Relaxed structures from a DFT study of CH3CH2OH adsorbed on Ru(0001)

They can include metastable forms and reference structures, such as a clean host or a free molecule. Learned potentials proposed many of the starting structures, and made any amorphous part.

A slab (C2H6ORu64), relaxed in rev-vdW-DF2 with the first 32 atoms held:
73
Lattice="10.8425 0 0 -5.4212 9.3898 0 0 0 25" pbc="T T F"
Ru 0 1.565 6
Ru 2.711 1.565 6
Ru 5.421 1.565 6
Ru 8.132 1.565 6
Ru -1.355 3.912 6
Ru 1.355 3.912 6
Ru 4.066 3.912 6
Ru 6.777 3.912 6
Ru -2.711 6.26 6
Ru 0 6.26 6
Ru 2.711 6.26 6
Ru 5.421 6.26 6
Ru -4.066 8.607 6
Ru -1.355 8.607 6
Ru 1.355 8.607 6
Ru 4.066 8.607 6
Ru 1.355 0.783 8.138
Ru 4.066 0.783 8.138
Ru 6.777 0.783 8.138
Ru 9.487 0.783 8.138
Ru 0 3.13 8.138
Ru 2.711 3.13 8.138
Ru 5.421 3.13 8.138
Ru 8.132 3.13 8.138
Ru -1.355 5.477 8.138
Ru 1.355 5.477 8.138
Ru 4.066 5.477 8.138
Ru 6.777 5.477 8.138
Ru -2.711 7.825 8.138
Ru 0 7.825 8.138
Ru 2.711 7.825 8.138
Ru 5.421 7.825 8.138
Ru 0.006 1.56 10.263
Ru 2.717 1.56 10.268
Ru 5.43 1.56 10.265
Ru 8.137 1.561 10.274
Ru -1.35 3.907 10.276
Ru 1.36 3.908 10.267
Ru 4.074 3.908 10.272
Ru 6.782 3.909 10.271
Ru -2.703 6.255 10.262
Ru 0.006 6.255 10.27
Ru 2.72 6.256 10.264
Ru 5.43 6.255 10.271
Ru -4.058 8.604 10.27
Ru -1.35 8.604 10.268
Ru 1.363 8.607 10.272
Ru 4.073 8.606 10.271
Ru 1.355 0.785 12.335
Ru 4.07 0.78 12.331
Ru 6.771 0.756 12.329
Ru 9.501 0.765 12.328
Ru 0.029 3.13 12.325
Ru 2.709 3.125 12.332
Ru 5.401 3.127 12.33
Ru -1.335 5.495 12.327
Ru 1.356 5.473 12.332
Ru 4.071 5.478 12.331
Ru 6.772 5.497 12.326
Ru -2.707 7.817 12.334
Ru 0 7.825 12.333
Ru 2.715 7.825 12.331
Ru 5.426 7.824 12.334
Ru 8.132 3.129 12.376
O 8.282 3.163 14.638
H -1.646 3.517 14.688
H 5.594 3.007 14.804
H 7.203 4.938 14.953
C 7.408 3.982 15.476
C 6.139 3.216 15.746
H 6.348 2.255 16.235
H 5.47 3.813 16.383
H 7.955 4.201 16.406

A slab (C2H6ORu64), relaxed in rev-vdW-DF2 with the first 32 atoms held:
73
Lattice="10.8425 0 0 -5.4212 9.3898 0 0 0 25" pbc="T T F"
Ru 0 1.565 6
Ru 2.711 1.565 6
Ru 5.421 1.565 6
Ru 8.132 1.565 6
Ru -1.355 3.912 6
Ru 1.355 3.912 6
Ru 4.066 3.912 6
Ru 6.777 3.912 6
Ru -2.711 6.26 6
Ru 0 6.26 6
Ru 2.711 6.26 6
Ru 5.421 6.26 6
Ru -4.066 8.607 6
Ru -1.355 8.607 6
Ru 1.355 8.607 6
Ru 4.066 8.607 6
Ru 1.355 0.783 8.138
Ru 4.066 0.783 8.138
Ru 6.777 0.783 8.138
Ru 9.487 0.783 8.138
Ru 0 3.13 8.138
Ru 2.711 3.13 8.138
Ru 5.421 3.13 8.138
Ru 8.132 3.13 8.138
Ru -1.355 5.477 8.138
Ru 1.355 5.477 8.138
Ru 4.066 5.477 8.138
Ru 6.777 5.477 8.138
Ru -2.711 7.825 8.138
Ru 0 7.825 8.138
Ru 2.711 7.825 8.138
Ru 5.421 7.825 8.138
Ru 0.007 1.561 10.264
Ru 2.72 1.56 10.273
Ru 5.428 1.56 10.264
Ru 8.137 1.559 10.273
Ru -1.348 3.91 10.271
Ru 1.362 3.91 10.267
Ru 4.074 3.908 10.27
Ru 6.782 3.909 10.267
Ru -2.704 6.256 10.263
Ru 0.006 6.256 10.274
Ru 2.716 6.257 10.263
Ru 5.428 6.255 10.269
Ru -4.057 8.602 10.271
Ru -1.35 8.604 10.271
Ru 1.363 8.604 10.272
Ru 4.071 8.603 10.266
Ru 1.361 0.779 12.332
Ru 4.056 0.799 12.327
Ru 6.793 0.799 12.329
Ru 9.489 0.778 12.332
Ru 0.005 3.131 12.332
Ru 2.715 3.131 12.334
Ru 5.425 3.123 12.334
Ru 8.132 3.13 12.333
Ru -1.363 5.451 12.328
Ru 1.372 5.458 12.327
Ru 4.062 5.48 12.336
Ru 6.784 5.478 12.334
Ru -2.732 7.826 12.326
Ru 2.737 7.82 12.325
Ru 5.423 7.82 12.333
Ru -0.002 7.82 12.372
O 0.117 7.859 14.608
H 0.993 7.442 14.756
H -0.997 6.146 15.086
H -1.814 7.726 15.237
C -0.876 7.188 15.439
C -0.476 7.252 16.896
H 0.469 6.715 17.073
H -0.359 8.293 17.226
H -1.252 6.774 17.512

A slab (C2H6ORu64), relaxed in rev-vdW-DF2 with the first 32 atoms held:
73
Lattice="10.8425 0 0 -5.4212 9.3898 0 0 0 25" pbc="T T F"
Ru 0 1.565 6
Ru 2.711 1.565 6
Ru 5.421 1.565 6
Ru 8.132 1.565 6
Ru -1.355 3.912 6
Ru 1.355 3.912 6
Ru 4.066 3.912 6
Ru 6.777 3.912 6
Ru -2.711 6.26 6
Ru 0 6.26 6
Ru 2.711 6.26 6
Ru 5.421 6.26 6
Ru -4.066 8.607 6
Ru -1.355 8.607 6
Ru 1.355 8.607 6
Ru 4.066 8.607 6
Ru 1.355 0.783 8.138
Ru 4.066 0.783 8.138
Ru 6.777 0.783 8.138
Ru 9.487 0.783 8.138
Ru 0 3.13 8.138
Ru 2.711 3.13 8.138
Ru 5.421 3.13 8.138
Ru 8.132 3.13 8.138
Ru -1.355 5.477 8.138
Ru 1.355 5.477 8.138
Ru 4.066 5.477 8.138
Ru 6.777 5.477 8.138
Ru -2.711 7.825 8.138
Ru 0 7.825 8.138
Ru 2.711 7.825 8.138
Ru 5.421 7.825 8.138
Ru 0.008 1.561 10.263
Ru 2.716 1.56 10.271
Ru 5.429 1.561 10.264
Ru 8.141 1.56 10.271
Ru -1.347 3.909 10.269
Ru 1.361 3.909 10.268
Ru 4.074 3.909 10.267
Ru 6.783 3.912 10.273
Ru -2.704 6.257 10.265
Ru 0.007 6.255 10.27
Ru 2.72 6.256 10.263
Ru 5.428 6.255 10.272
Ru -4.058 8.604 10.271
Ru -1.351 8.602 10.272
Ru 1.363 8.603 10.268
Ru 4.073 8.604 10.274
Ru 1.375 0.802 12.326
Ru 4.067 0.779 12.332
Ru 6.782 0.778 12.332
Ru 9.477 0.802 12.327
Ru 0.003 3.124 12.334
Ru 2.712 3.131 12.332
Ru 5.423 3.131 12.332
Ru 8.137 3.13 12.333
Ru -1.357 5.477 12.334
Ru 1.366 5.481 12.336
Ru 4.054 5.455 12.326
Ru 6.787 5.456 12.329
Ru -2.685 7.826 12.327
Ru 0.004 7.82 12.334
Ru 2.692 7.819 12.326
Ru 5.424 7.83 12.372
O 5.41 7.711 14.607
H 4.602 7.177 14.767
H 9.937 0.152 15.11
H 0.874 0.054 15.204
C 5.362 8.909 15.437
C 5.263 8.536 16.899
H 4.328 7.996 17.11
H 6.111 7.906 17.202
H 10.689 0.058 17.513

A slab (C2H6ORu64), relaxed in rev-vdW-DF2 with the first 32 atoms held:
73
Lattice="10.8425 0 0 -5.4212 9.3898 0 0 0 25" pbc="T T F"
Ru 0 1.565 6
Ru 2.711 1.565 6
Ru 5.421 1.565 6
Ru 8.132 1.565 6
Ru -1.355 3.912 6
Ru 1.355 3.912 6
Ru 4.066 3.912 6
Ru 6.777 3.912 6
Ru -2.711 6.26 6
Ru 0 6.26 6
Ru 2.711 6.26 6
Ru 5.421 6.26 6
Ru -4.066 8.607 6
Ru -1.355 8.607 6
Ru 1.355 8.607 6
Ru 4.066 8.607 6
Ru 1.355 0.783 8.138
Ru 4.066 0.783 8.138
Ru 6.777 0.783 8.138
Ru 9.487 0.783 8.138
Ru 0 3.13 8.138
Ru 2.711 3.13 8.138
Ru 5.421 3.13 8.138
Ru 8.132 3.13 8.138
Ru -1.355 5.477 8.138
Ru 1.355 5.477 8.138
Ru 4.066 5.477 8.138
Ru 6.777 5.477 8.138
Ru -2.711 7.825 8.138
Ru 0 7.825 8.138
Ru 2.711 7.825 8.138
Ru 5.421 7.825 8.138
Ru 0.006 1.561 10.264
Ru 2.72 1.559 10.272
Ru 5.428 1.56 10.262
Ru 8.138 1.56 10.272
Ru -1.348 3.91 10.273
Ru 1.362 3.911 10.269
Ru 4.074 3.908 10.269
Ru 6.782 3.909 10.267
Ru -2.703 6.255 10.263
Ru 0.008 6.256 10.276
Ru 2.716 6.256 10.264
Ru 5.429 6.255 10.269
Ru -4.057 8.602 10.269
Ru -1.348 8.603 10.272
Ru 1.363 8.603 10.273
Ru 4.07 8.602 10.268
Ru 1.362 0.778 12.332
Ru 4.051 0.799 12.327
Ru 6.792 0.803 12.33
Ru 9.489 0.778 12.331
Ru 0.002 3.129 12.331
Ru 2.717 3.129 12.334
Ru 5.423 3.123 12.333
Ru 8.132 3.13 12.333
Ru -1.363 5.455 12.328
Ru 1.37 5.455 12.327
Ru 4.066 5.478 12.334
Ru 6.784 5.478 12.335
Ru -2.733 7.826 12.324
Ru 2.736 7.821 12.326
Ru 5.424 7.822 12.333
Ru 0.008 7.818 12.374
O -0.119 7.727 14.612
H -0.939 8.208 14.846
H 6.721 0.701 14.909
H 1.856 7.653 15.097
C 0.941 8.052 15.561
C 6.469 0.145 15.831
H 5.529 0.555 16.231
H 0.739 7.481 16.482
H 7.268 0.336 16.564

A slab (C2H6ORu64), relaxed in rev-vdW-DF2 with the first 32 atoms held:
73
Lattice="10.8425 0 0 -5.4212 9.3898 0 0 0 25" pbc="T T F"
Ru 0 1.565 6
Ru 2.711 1.565 6
Ru 5.421 1.565 6
Ru 8.132 1.565 6
Ru -1.355 3.912 6
Ru 1.355 3.912 6
Ru 4.066 3.912 6
Ru 6.777 3.912 6
Ru -2.711 6.26 6
Ru 0 6.26 6
Ru 2.711 6.26 6
Ru 5.421 6.26 6
Ru -4.066 8.607 6
Ru -1.355 8.607 6
Ru 1.355 8.607 6
Ru 4.066 8.607 6
Ru 1.355 0.783 8.138
Ru 4.066 0.783 8.138
Ru 6.777 0.783 8.138
Ru 9.487 0.783 8.138
Ru 0 3.13 8.138
Ru 2.711 3.13 8.138
Ru 5.421 3.13 8.138
Ru 8.132 3.13 8.138
Ru -1.355 5.477 8.138
Ru 1.355 5.477 8.138
Ru 4.066 5.477 8.138
Ru 6.777 5.477 8.138
Ru -2.711 7.825 8.138
Ru 0 7.825 8.138
Ru 2.711 7.825 8.138
Ru 5.421 7.825 8.138
Ru 0.009 1.56 10.271
Ru 2.716 1.561 10.273
Ru 5.428 1.561 10.273
Ru 8.136 1.56 10.27
Ru -1.346 3.909 10.264
Ru 1.364 3.907 10.272
Ru 4.073 3.907 10.263
Ru 6.782 3.907 10.269
Ru -2.703 6.257 10.269
Ru 0.007 6.258 10.27
Ru 2.719 6.256 10.27
Ru 5.426 6.256 10.267
Ru -4.058 8.604 10.264
Ru -1.349 8.602 10.271
Ru 1.361 8.604 10.263
Ru 4.072 8.602 10.269
Ru 1.336 0.779 12.328
Ru 6.803 0.785 12.328
Ru 9.488 0.777 12.334
Ru 0.005 3.128 12.331
Ru 2.705 3.147 12.328
Ru 5.441 3.149 12.327
Ru 8.131 3.126 12.332
Ru -1.352 5.477 12.331
Ru 1.36 5.478 12.333
Ru 4.069 5.469 12.335
Ru 6.778 5.476 12.332
Ru -2.723 7.803 12.326
Ru 0.017 7.805 12.326
Ru 2.708 7.827 12.335
Ru 5.429 7.826 12.334
Ru 4.065 0.777 12.373
O 4.108 0.882 14.609
H 4.928 1.4 14.76
H -0.446 8.421 15.083
H -2.221 8.554 15.213
C -1.273 9.068 15.431
C 4.285 0.04 16.893
H 5.234 0.563 17.086
H 3.455 0.681 17.219
H -1.14 8.513 17.501
